Relaxed surfaces of Pr3ZnPO4 (R-3m)

Miller indices refer to the conventional cell with roughly a = 4.0 Å, c = 68.6 Å. A slab's termination, or an adsorbate's site, needn't be the most stable one. Unless it was free, the lattice is the bulk crystal's, which may come from another functional.

A (0001) slab (8 O, 2 P, 6 Pr and 2 Zn atoms), relaxed in r2SCAN with the first 9 atoms held:
18
Lattice="3.9541 0 0 -1.9771 3.4244 0 0 0 36.103" pbc="T T F"
O 0 0 13.647
Pr 1.977 1.141 14.271
O 0 2.283 15.738
Pr 0 0 17.218
O 1.977 1.141 17.739
Zn 1.977 1.141 19.784
P 0 0 20.378
Pr 0 2.283 22.517
O 1.977 1.141 23.164
O 0 0 7.698
Pr 1.977 1.141 8.295
O 0 2.283 9.791
Pr 0 0 11.25
O 1.977 1.141 11.874
O 0 2.283 24.947
Pr 1.977 1.141 25.589
P 0 0 27.799
Zn 0 2.283 28.166

A (10-14) slab (32 O, 8 P, 24 Pr and 8 Zn atoms), relaxed in r2SCAN with the first 32 atoms held:
72
Lattice="3.9541 0 0 0 23.0456 0 0 0 30.1664" pbc="T T F"
O 1.977 7.925 12.317
Pr 0 12.552 12.546
P 1.977 18.764 12.455
O 0 0.42 12.669
O 0 10.2 13.021
Pr 1.977 15.667 13.081
Pr 0 21.087 13.15
Pr 1.977 1.28 13.66
Pr 0 6.7 13.729
O 1.977 12.167 13.788
O 1.977 21.947 14.141
Pr 1.977 9.815 14.264
P 0 3.603 14.355
O 0 14.443 14.493
Zn 1.977 18.635 14.81
O 1.977 6.416 14.951
O 1.977 16.63 15.216
Zn 1.977 4.411 15.356
O 0 8.603 15.673
P 0 19.442 15.812
Pr 1.977 13.23 15.903
O 1.977 1.098 16.026
O 1.977 10.878 16.378
Pr 0 16.346 16.437
Pr 1.977 21.766 16.506
Pr 0 1.958 17.016
Pr 1.977 7.378 17.085
O 0 12.846 17.145
O 0 22.626 17.497
Pr 0 10.494 17.62
P 1.977 4.282 17.711
O 1.977 15.121 17.85
Zn 1.977 17.532 8.404
O 1.977 15.667 8.538
O 0 13.171 8.56
P 0 18.516 8.925
Pr 1.977 12.232 9.304
O 1.977 22.805 9.38
Pr 0 15.217 9.544
O 1.977 8.271 9.671
Pr 1.977 20.579 9.836
Pr 0 0.634 10.275
Pr 1.977 6.132 10.458
O 0 11.206 10.461
P 1.977 3.023 10.819
O 0 21.329 10.845
Pr 0 9.024 10.929
O 1.977 13.65 11.169
Zn 0 18.019 11.374
O 0 5.947 11.496
O 0 16.003 11.829
Zn 0 3.64 11.942
Zn 0 19.406 18.224
O 0 7.043 18.337
O 0 17.098 18.67
Zn 0 5.027 18.793
O 1.977 9.396 18.997
Pr 0 14.021 19.237
O 0 1.716 19.321
P 1.977 20.022 19.347
O 0 11.839 19.705
Pr 1.977 16.913 19.708
Pr 0 22.412 19.891
Pr 1.977 2.467 20.33
O 1.977 14.775 20.496
Pr 0 7.829 20.622
O 1.977 0.241 20.786
Pr 1.977 10.813 20.863
P 0 4.53 21.242
O 1.977 7.378 21.628
O 0 9.875 21.606
Zn 1.977 5.514 21.762

A (11-23) slab (48 O, 12 P, 36 Pr and 12 Zn atoms), relaxed in r2SCAN with the first 40 atoms held:
108
Lattice="6.8488 0 0 -1.1415 22.6751 0 0 0 27.2224" pbc="T T F"
Pr 2.283 9.056 11.51
O 0 9.677 11.564
O 2.283 11.447 11.719
Pr 0 12.067 11.773
O 4.566 13.529 11.901
Pr 2.283 15.004 12.03
O 0 15.522 12.076
Zn 0 17.56 12.254
P 2.283 18.151 12.306
Pr 4.566 20.282 12.492
O 0 20.927 12.549
O 5.707 0.024 12.704
Pr 1.141 0.669 12.76
P 3.424 2.8 12.947
Zn 5.707 3.391 12.999
O 5.707 5.429 13.177
Pr 3.424 5.948 13.222
O 1.141 7.422 13.351
Pr 5.707 8.884 13.479
O 3.424 9.505 13.534
O 5.707 11.274 13.689
Pr 3.424 11.895 13.743
O 1.141 13.357 13.871
Pr 5.707 14.831 14
O 3.424 15.35 14.045
Zn 3.424 17.388 14.224
P 5.707 17.979 14.275
Pr 1.141 20.11 14.462
O 3.424 20.755 14.518
Pr 4.566 0.496 14.73
O 1.141 22.527 14.674
P 0 2.628 14.916
Zn 2.283 3.219 14.968
O 2.283 5.257 15.147
Pr 0 5.775 15.192
O 4.566 7.25 15.321
Pr 2.283 8.711 15.449
O 0 9.332 15.503
O 2.283 11.102 15.658
Pr 0 11.723 15.713
O 2.27 12.944 7.801
Pr 2.759 15.201 8.004
P 2.517 18.528 8.06
Pr 0.037 12.974 8.203
O 0.432 15.587 8.281
O 4.756 13.913 8.53
Zn 0.543 17.531 8.592
Pr 4.604 20.688 8.599
O -0.04 21.337 8.628
P 3.146 3.26 8.711
O 5.72 0.312 8.777
Pr 1.076 0.938 8.849
Pr 3.046 6.279 9.32
Zn 5.215 3.972 9.366
O 5.325 5.941 9.379
O 5.897 11.345 9.494
O 3.538 9.704 9.578
Pr 3.531 12.06 9.682
O 1.1 7.622 9.825
Pr 5.736 8.976 9.756
O 3.333 15.774 10.106
Zn 3.364 17.801 10.148
O 0.848 13.639 10.236
Pr 5.681 15.317 10.157
P 5.776 18.335 10.201
Pr 1.146 20.445 10.405
O 3.451 21.092 10.546
O 2.251 0.219 10.689
Pr 4.556 0.855 10.703
P -0.074 2.98 10.85
Zn 2.303 3.485 10.925
O 2.292 5.486 11.243
Pr -0.038 6.065 11.241
O 4.588 7.657 11.514
O 4.544 13.121 15.708
Pr 2.32 14.714 15.981
O -0.009 15.293 15.979
Zn -0.02 17.294 16.298
P 2.357 17.798 16.372
Pr 4.575 19.924 16.52
O 0.032 20.56 16.533
O 4.539 22.362 16.677
Pr 1.137 0.333 16.817
P 3.356 2.444 17.022
O 1.435 7.139 16.987
Zn 5.768 2.978 17.075
O 5.798 5.005 17.116
Pr 3.451 5.461 17.066
O 1.183 13.157 17.398
Pr 5.601 8.719 17.541
Pr 3.396 11.803 17.467
O 5.593 11.075 17.644
O 3.235 9.434 17.728
O 3.806 14.837 17.844
Pr 6.086 14.5 17.902
Zn 3.917 16.807 17.856
Pr 1.207 19.84 18.373
O 3.412 20.466 18.446
P -0.863 17.518 18.511
Pr 4.528 0.091 18.624
Zn 1.74 3.248 18.63
O 1.181 22.117 18.595
O 4.376 6.866 18.692
O 1.851 5.192 18.942
Pr 2.246 7.804 19.019
P 6.614 2.251 19.163
Pr 6.372 5.578 19.219
O 0.013 7.835 19.421

A (01-18) slab (32 O, 8 P, 24 Pr and 8 Zn atoms), relaxed in r2SCAN:
72
Lattice="3.9541 0 0 0 24.3647 0 0 0 28.7598" pbc="T T F"
O 0 14.816 7.901
Pr 1.977 13.792 8.536
Pr 1.977 20.181 8.619
O 1.977 8.177 8.849
Zn 0 16.494 8.785
O 0 12.081 9.221
P 0 1.047 9.439
P 1.977 17.309 9.598
O 1.977 22.118 9.584
Pr 0 7.176 9.657
Pr 1.977 10.301 9.713
O 0 20.097 9.685
O 1.977 5.376 10.312
O 0 9.377 10.513
Zn 1.977 1.021 10.727
Pr 0 3.648 10.738
Pr 0 22.665 10.68
O 1.977 13.907 10.772
Pr 0 12.85 11.636
Zn 1.977 15.788 11.568
O 1.977 2.875 11.701
Pr 0 18.763 11.699
O 0 6.986 11.978
O 1.977 11.096 12.068
O 0 20.974 12.564
P 1.977 23.962 12.731
Pr 1.977 5.977 12.767
Pr 0 9.223 12.846
P 0 15.902 12.843
O 1.977 18.869 12.971
O 0 4.215 13.424
O 1.977 8.277 13.608
Pr 1.977 2.438 13.919
O 0 12.549 13.925
Pr 1.977 21.122 13.883
Zn 0 24.029 14.025
Zn 0 14.433 14.735
O 0 1.548 14.835
Pr 1.977 11.659 14.841
Pr 1.977 17.34 14.877
O 1.977 5.82 15.151
O 0 9.882 15.336
O 1.977 19.593 15.788
Pr 0 4.874 15.913
P 0 22.56 15.916
Pr 1.977 8.12 15.993
P 1.977 14.499 16.029
O 0 17.488 16.195
O 1.977 3.001 16.692
O 0 7.111 16.782
Pr 0 1.247 17.124
O 1.977 11.222 17.059
Pr 0 19.699 17.06
Zn 1.977 22.674 17.192
O 1.977 0.19 17.988
Pr 0 10.449 18.021
Zn 1.977 13.076 18.033
Pr 0 15.797 18.079
O 0 4.72 18.247
O 1.977 8.721 18.448
Pr 1.977 3.796 19.047
Pr 0 6.921 19.103
O 0 18.365 19.075
O 1.977 16.344 19.176
P 1.977 21.153 19.161
P 0 13.05 19.321
O 0 2.016 19.539
O 1.977 5.92 19.911
Zn 0 21.968 19.974
Pr 1.977 18.28 20.141
Pr 1.977 0.305 20.223
O 0 23.646 20.859

A (11-20) slab (48 O, 12 P, 36 Pr and 12 Zn atoms), relaxed in r2SCAN:
108
Lattice="6.8488 0 0 2.2829 22.5887 0 0 0 25.4454" pbc="T T F"
P 6.509 3.753 7.483
P 2.623 18.836 7.483
O 2.29 0.823 7.764
Pr 4.489 1.471 7.811
Pr 6.423 6.78 7.832
O 6.878 10.442 7.814
O 2.254 12.146 7.814
Pr 2.708 15.809 7.832
Pr 4.643 21.118 7.811
O 6.842 21.766 7.764
O 1.834 6.421 7.91
O 7.297 16.168 7.91
Pr 2.248 9.796 8.015
Pr 6.884 12.792 8.015
Zn 1.742 4.478 8.072
Zn 7.39 18.111 8.072
O 4.485 8.244 8.21
O 4.647 14.344 8.21
Pr 1.108 1.538 9.636
P 3.308 3.652 9.628
P 5.824 18.937 9.628
Pr 8.024 21.051 9.636
O 5.658 0.905 9.704
Zn 5.66 4.196 9.67
Pr 3.288 6.825 9.709
Pr 5.713 9.768 9.733
Pr 3.419 12.821 9.733
Pr 5.843 15.763 9.709
Zn 3.471 18.392 9.67
O 3.474 21.683 9.704
O 5.654 6.226 9.827
O 1.159 8.465 9.815
O 3.411 10.447 9.816
O 5.721 12.142 9.816
O 7.973 14.123 9.815
O 3.478 16.362 9.827
O 2.235 0.882 11.692
Pr 4.535 1.514 11.749
P 6.755 3.611 11.719
Zn 2.2 4.202 11.708
O 2.189 6.218 11.719
O 6.837 10.405 11.749
O 2.295 12.183 11.749
O 6.943 16.371 11.719
Zn 6.932 18.386 11.708
P 2.377 18.978 11.719
Pr 4.596 21.074 11.749
O 6.896 21.707 11.692
Pr 6.771 6.826 11.82
O 4.509 8.242 11.815
Pr 2.244 9.796 11.767
Pr 6.888 12.793 11.767
O 4.623 14.347 11.815
Pr 2.361 15.763 11.82
Pr 3.347 6.826 13.626
O 1.085 8.242 13.63
O 8.047 14.347 13.63
Pr 5.785 15.763 13.626
Pr 1.111 1.514 13.696
P 3.33 3.611 13.726
Zn 5.624 4.202 13.738
O 5.613 6.218 13.727
Pr 5.669 9.796 13.678
O 3.412 10.405 13.697
O 5.719 12.183 13.697
Pr 3.463 12.793 13.678
O 3.519 16.371 13.727
Zn 3.507 18.386 13.738
P 5.801 18.978 13.726
Pr 8.021 21.074 13.696
O 5.66 0.882 13.754
O 3.472 21.707 13.754
O 2.23 6.226 15.618
O 4.583 8.465 15.63
O 6.835 10.447 15.629
O 2.296 12.142 15.629
O 4.548 14.123 15.63
O 6.902 16.362 15.618
O 2.233 0.905 15.741
Pr 6.713 6.825 15.737
Pr 2.289 9.768 15.712
Pr 6.843 12.821 15.712
Pr 2.419 15.763 15.737
O 6.898 21.683 15.741
Pr 4.532 1.538 15.81
P 6.733 3.652 15.818
Zn 2.236 4.196 15.776
Zn 6.896 18.392 15.776
P 2.399 18.937 15.818
Pr 4.599 21.051 15.81
O 1.06 8.244 17.235
O 8.071 14.344 17.235
Zn 5.166 4.478 17.374
Pr 5.673 9.796 17.431
Pr 3.459 12.792 17.431
Zn 3.966 18.111 17.374
O 5.259 6.421 17.536
O 3.873 16.168 17.536
Pr 1.064 1.471 17.634
Pr 2.999 6.78 17.613
O 3.453 10.442 17.632
O 5.679 12.146 17.632
Pr 6.133 15.809 17.613
Pr 8.067 21.118 17.634
O 5.715 0.823 17.681
O 3.417 21.766 17.681
P 3.084 3.753 17.962
P 6.047 18.836 17.962

A (11-26) slab (48 O, 12 P, 36 Pr and 12 Zn atoms), relaxed in r2SCAN with the first 44 atoms held:
108
Lattice="6.8488 0 0 2.2829 22.9322 0 0 0 27.9245" pbc="T T F"
P 6.849 2.939 11.675
Zn 2.283 3.524 11.777
Pr 5.707 15.176 11.81
O 3.424 15.689 11.9
O 2.283 5.539 12.13
Pr 6.849 6.051 12.22
Zn 3.424 17.704 12.252
P 5.707 18.288 12.355
O 4.566 7.509 12.475
Pr 2.283 8.955 12.728
Pr 7.99 20.396 12.724
O 6.849 9.569 12.835
O 3.424 21.033 12.835
O 2.283 11.318 13.142
O 7.99 22.786 13.142
Pr 6.849 11.932 13.249
Pr 1.141 0.491 13.253
O 4.566 13.378 13.502
P 3.424 2.598 13.622
Zn 5.707 3.183 13.725
Pr 2.283 14.835 13.757
O 6.849 15.348 13.847
O 5.707 5.198 14.077
Pr 3.424 5.71 14.167
Zn 6.849 17.363 14.2
P 2.283 17.948 14.302
O 1.141 7.168 14.422
Pr 5.707 8.614 14.675
Pr 4.566 20.055 14.671
O 3.424 9.228 14.783
O 6.849 20.692 14.783
O 5.707 10.977 15.089
O 4.566 22.445 15.089
Pr 4.566 0.15 15.201
Pr 3.424 11.591 15.197
O 7.99 13.037 15.45
P 6.849 2.257 15.57
Zn 2.283 2.842 15.672
Pr 5.707 14.495 15.705
O 3.424 15.007 15.795
O 2.283 4.857 16.025
Pr 6.849 5.37 16.115
Zn 3.424 17.022 16.147
P 5.707 17.607 16.25
P 6.748 3.647 7.54
Pr 6.434 6.493 8.245
Zn 1.885 4.443 8.271
O 1.884 6.521 8.454
Pr 8.239 21.212 8.905
O 3.521 21.825 8.933
O 4.6 7.934 8.97
Pr 2.189 9.041 9.034
O 7.145 10.329 9.061
Pr 1.098 1.273 9.341
O 2.157 13.104 9.26
O 5.813 0.447 9.36
P 3.387 3.305 9.638
Pr 6.796 12.638 9.595
Zn 5.736 3.707 9.667
Pr 2.525 15.238 9.837
O 4.789 13.942 10.061
O 7.203 15.942 10.108
O 5.773 5.7 10.204
P 2.442 18.735 10.211
Pr 3.49 6.259 10.314
O 1.128 7.912 10.738
Pr 5.735 9.284 10.749
O 3.32 9.965 10.739
Zn 7.286 17.748 10.688
Pr 4.557 20.826 10.793
O 6.874 21.324 10.79
O 2.286 0.231 11.201
Pr 4.575 0.865 11.257
O 5.656 11.545 11.251
Pr 3.401 12.277 11.269
O 7.896 13.594 11.735
O 4.66 6.951 16.19
Pr 2.306 8.269 16.656
O 6.9 9.001 16.673
Pr 7.981 19.681 16.667
O 3.422 20.315 16.723
O 7.965 22.154 17.135
Pr 3.433 22.652 17.132
Zn 5.27 2.798 17.236
O 2.387 10.58 17.186
Pr 6.821 11.262 17.175
O 4.579 12.634 17.186
Pr 2.218 14.287 17.611
P 3.265 1.811 17.714
O 6.783 14.846 17.721
O 5.353 4.604 17.817
O 0.918 6.604 17.864
Pr 3.182 5.308 18.087
Pr 5.76 7.908 18.33
Zn 6.82 16.839 18.257
P 2.32 17.241 18.287
Pr 4.609 19.273 18.584
O 6.743 20.099 18.564
O 3.55 7.441 18.665
O 5.411 10.217 18.863
Pr 3.519 11.505 18.89
O 7.956 12.612 18.954
O 4.469 21.653 18.992
Pr 6.6 22.266 19.019
O 3.824 14.025 19.471
Pr 6.122 14.053 19.679
Zn 3.823 16.103 19.653
P 5.808 16.898 20.385

A (1 0 -1 10) slab (32 O, 8 P, 24 Pr and 8 Zn atoms), relaxed in r2SCAN with the first 30 atoms held:
72
Lattice="3.9541 0 0 0 25.309 0 0 0 27.8385" pbc="T T F"
Zn 1.977 20.984 11.77
O 0 7.696 12.09
Pr 0 2.401 12.207
O 1.977 9.996 12.206
P 1.977 4.825 12.261
O 0 12.377 12.282
O 1.977 14.477 12.5
P 0 22.028 12.521
O 0 16.858 12.576
Pr 1.977 24.452 12.575
O 1.977 19.158 12.692
Zn 0 5.87 13.013
O 0 0.236 13.302
Pr 1.977 12.335 13.582
Pr 0 9.19 13.893
Pr 0 19.208 13.946
Pr 1.977 16.063 14.256
O 0 2.853 14.537
Zn 0 22.528 14.826
O 1.977 9.24 15.146
Pr 1.977 3.946 15.264
P 0 6.37 15.318
O 0 11.54 15.263
O 1.977 13.921 15.339
Pr 0 0.688 15.631
O 0 16.021 15.556
O 1.977 18.402 15.632
P 1.977 23.572 15.577
O 0 20.702 15.749
Zn 1.977 7.414 16.069
Pr 0 6.484 8.181
Pr 1.977 13.533 8.477
O 0 25.096 8.495
P 0 3.414 8.948
Pr 1.977 0.878 9.1
O 1.977 6.231 9.116
Zn 0 19.66 9.104
O 1.977 11.343 9.212
P 1.977 20.766 9.266
O 0 8.38 9.391
O 0 13.209 9.411
Pr 0 23.046 9.539
O 0 17.867 9.649
O 1.977 15.305 9.864
Zn 1.977 4.253 9.958
O 1.977 24.053 10.282
Pr 0 10.945 10.373
Pr 1.977 17.633 10.783
Pr 1.977 7.845 10.916
Pr 0 14.652 11.317
O 1.977 1.329 11.427
O 1.977 1.76 16.411
Pr 0 13.746 16.522
Pr 1.977 20.553 16.923
Pr 1.977 10.764 17.055
Pr 0 17.453 17.466
O 1.977 4.345 17.556
Zn 1.977 24.145 17.88
O 1.977 13.093 17.974
O 0 10.531 18.189
Pr 0 5.352 18.3
O 0 15.189 18.427
O 0 20.018 18.448
P 1.977 7.631 18.573
O 1.977 17.054 18.627
Pr 1.977 2.211 18.739
Zn 0 8.738 18.734
O 1.977 22.166 18.723
P 0 24.983 18.89
O 0 3.302 19.343
Pr 1.977 14.865 19.362
Pr 0 21.914 19.657

A (1 1 -2 12) slab (48 O, 12 P, 36 Pr and 12 Zn atoms), relaxed in r2SCAN with the first 38 atoms held:
108
Lattice="6.8488 0 0 2.2829 23.9331 0 0 0 26.6535" pbc="T T F"
O 1.141 3.275 11.409
O 4.566 9.552 11.512
P 2.283 22.176 11.742
Pr 5.707 4.66 11.894
Pr 7.99 16.603 11.886
Zn 4.566 22.736 11.938
Pr 2.283 10.949 12.001
O 3.424 5.249 12.1
O 3.424 17.214 12.1
O 6.849 11.44 12.173
O 2.283 0.734 12.614
O 5.707 6.925 12.687
O 7.99 18.893 12.688
Pr 6.849 1.225 12.786
Zn 6.849 13.371 12.849
Pr 3.424 7.513 12.893
Pr 3.424 19.504 12.902
P 2.283 13.931 13.045
O 4.566 2.622 13.275
O 1.141 8.898 13.378
P 5.707 21.523 13.608
Pr 2.283 4.007 13.76
Pr 4.566 15.95 13.752
Zn 7.99 22.083 13.804
Pr 5.707 10.295 13.867
O 6.849 4.595 13.966
O 3.424 10.787 14.039
O 6.849 16.561 13.966
O 5.707 0.081 14.48
O 2.283 6.272 14.553
O 4.566 18.24 14.554
Pr 3.424 0.572 14.652
Zn 3.424 12.717 14.715
Pr 6.849 6.86 14.759
Pr 6.849 18.85 14.768
P 5.707 13.277 14.911
O 1.141 1.969 15.142
O 4.566 8.245 15.244
P 9.066 23.644 7.843
Pr 8.223 18.073 8.238
Pr 5.457 5.882 8.337
O 4.118 10.646 8.304
O 3.322 6.424 8.361
O 3.51 18.653 8.366
Pr 2.313 12.015 8.533
Zn 2.012 0.233 8.556
O 6.946 12.698 8.615
O 2.154 2.218 8.996
O 8.098 20.133 9.046
Pr 6.744 2.374 9.15
O 5.648 7.968 9.055
P 2.378 15.366 9.082
Pr 3.384 20.937 9.172
Pr 3.45 8.668 9.263
Zn 7.167 14.405 9.427
O 4.775 3.999 9.653
O 1.427 10.162 9.835
P 5.71 22.869 9.831
Zn 8.018 23.322 9.918
Pr 5.633 11.474 10.01
Pr 4.552 17.361 10.043
Pr 2.343 5.153 10.093
O 6.929 5.768 10.12
O 6.872 17.865 10.115
O 3.447 12.29 10.448
O 5.701 1.333 10.79
O 4.559 19.595 10.824
Pr 3.404 1.828 10.917
O 2.265 7.426 10.887
Pr 6.901 8.114 10.999
Zn 3.4 14.193 10.951
Pr 6.854 20.202 10.999
P 5.704 14.703 11.172
P 2.286 20.75 15.481
Pr 5.655 3.407 15.655
Pr 2.303 9.693 15.737
Pr 7.985 15.251 15.654
Zn 4.59 21.26 15.703
O 3.442 4.094 15.767
O 3.431 15.859 15.829
O 6.855 10.187 15.863
O 4.543 23.163 16.206
O 5.627 5.753 16.534
O 7.968 17.589 16.539
Pr 0.074 0.046 16.644
Pr 3.364 6.368 16.561
Pr 3.439 18.092 16.61
Zn 6.821 12.132 16.736
O 4.28 1.359 16.819
P 2.281 12.584 16.822
O 0.932 7.522 17
Zn 7.672 21.049 17.226
Pr 2.258 2.852 17.391
Pr 5.812 9.147 17.504
Pr 4.607 14.516 17.481
O 6.908 3.553 17.598
O 6.741 15.32 17.607
P 5.612 20.087 17.572
O 3.553 9.303 17.657
O 7.893 22.756 18.038
Zn 3.696 11.287 18.098
Pr 5.677 23.439 18.121
O 1.589 0.875 18.35
O 2.385 5.096 18.293
Pr 7.099 5.639 18.317
O 4.48 16.8 18.287
Pr 6.616 17.381 18.415
P 5.773 11.81 18.811
